Relaxed crystal structures

Pr6SiP4 (Cmcm), relaxed in r2SCAN+rVV10:
{"group": "Cmcm", "cell": {"a": 4.199, "b": 13.77, "c": 21.077}, "sites": [["Pr", "4a", 0, 0, 0], ["Pr", "4c", 0, 0.1828, 0.25], ["Pr", "8f", 0, 0.2745, 0.5828], ["Pr", "8f", 0, 0.4539, 0.1638], ["Si", "4c", 0, 0.8375, 0.25], ["P", "8f", 0, 0.0901, 0.1274], ["P", "8f", 0, 0.3626, 0.0429]]}

MnNi4 (I4/m), relaxed in r2SCAN+rVV10:
{"group": "I4/m", "cell": {"a": 5.572, "c": 3.539}, "sites": [["Mn", "2a", 0, 0, 0], ["Ni", "8h", 0.1951, 0.4026, 0]]}

MnNi4 (Cmmm), relaxed in r2SCAN+rVV10:
{"group": "Cmmm", "cell": {"a": 3.517, "b": 17.631, "c": 3.524}, "sites": [["Mn", "4j", 0, 0.1007, 0.5], ["Ni", "2a", 0, 0, 0], ["Ni", "2c", 0.5, 0, 0.5], ["Ni", "4i", 0, 0.2023, 0], ["Ni", "4i", 0, 0.3988, 0], ["Ni", "4j", 0, 0.2987, 0.5]]}

MnNi4 (I4/m), relaxed in revTPSS:
{"group": "I4/m", "cell": {"a": 5.541, "c": 3.516}, "sites": [["Mn", "2a", 0, 0, 0], ["Ni", "8h", 0.1965, 0.4014, 0]]}

MnNi4 (Cmmm), relaxed in revTPSS:
{"group": "Cmmm", "cell": {"a": 3.497, "b": 17.528, "c": 3.51}, "sites": [["Mn", "4j", 0, 0.1007, 0.5], ["Ni", "2a", 0, 0, 0], ["Ni", "2c", 0.5, 0, 0.5], ["Ni", "4i", 0, 0.2019, 0], ["Ni", "4i", 0, 0.3991, 0], ["Ni", "4j", 0, 0.2994, 0.5]]}

Nb7Fe6 (R-3m), relaxed in r2SCAN+rVV10:
{"group": "R-3m", "cell": {"a": 4.941, "c": 27.464}, "sites": [["Nb", "3a", 0, 0, 0], ["Nb", "6c", 0, 0, 0.1669], ["Nb", "6c", 0, 0, 0.3496], ["Nb", "6c", 0, 0, 0.4534], ["Fe", "18h", 0.1644, 0.8356, 0.7444]]}

Fe6CoSi (P4/mmm), relaxed in r2SCAN+rVV10:
{"group": "P4/mmm", "cell": {"a": 3.962, "c": 5.764}, "sites": [["Fe", "1a", 0, 0, 0], ["Fe", "1d", 0.5, 0.5, 0.5], ["Fe", "4i", 0, 0.5, 0.2548], ["Co", "1b", 0, 0, 0.5], ["Si", "1c", 0.5, 0.5, 0]]}

Fe6CoSi (R3m), relaxed in r2SCAN+rVV10:
{"group": "R3m", "cell": {"a": 3.974, "c": 19.695}, "sites": [["Si", "3a", 0, 0, 0], ["Fe", "3a", 0, 0, 0.1259], ["Fe", "3a", 0, 0, 0.252], ["Co", "3a", 0, 0, 0.3752], ["Fe", "3a", 0, 0, 0.4995], ["Fe", "3a", 0, 0, 0.6236], ["Fe", "3a", 0, 0, 0.7474], ["Fe", "3a", 0, 0, 0.874]]}

Ti5CuSn3 (P63/mcm), relaxed in r2SCAN+rVV10:
{"group": "P6_3/mcm", "cell": {"a": 8.139, "c": 5.541}, "sites": [["Ti", "4d", "1/3", "2/3", 0], ["Ti", "6g", 0.2672, 0, 0.25], ["Cu", "2b", 0, 0, 0], ["Sn", "6g", 0.6168, 0, 0.25]]}

Ti5CuSn3 (P63/mcm), relaxed in PBEsol:
{"group": "P6_3/mcm", "cell": {"a": 8.111, "c": 5.473}, "sites": [["Ti", "4d", "1/3", "2/3", 0], ["Ti", "6g", 0.2668, 0, 0.25], ["Cu", "2b", 0, 0, 0], ["Sn", "6g", 0.616, 0, 0.25]]}

Mn5Co3 (Cmmm), relaxed in r2SCAN+rVV10:
{"group": "Cmmm", "cell": {"a": 8.146, "b": 5.832, "c": 4.067}, "sites": [["Mn", "2a", 0, 0, 0], ["Mn", "4e", 0.25, 0.25, 0], ["Mn", "4j", 0, 0.2635, 0.5], ["Co", "2b", 0.5, 0, 0], ["Co", "4h", 0.2458, 0, 0.5]]}

Mn5Co3 (Im-3m), relaxed in r2SCAN+rVV10:
{"group": "Im-3m", "cell": {"a": 5.773}, "sites": [["Mn", "2a", 0, 0, 0], ["Mn", "8c", 0.25, 0.25, 0.25], ["Co", "6b", 0, 0.5, 0.5]]}
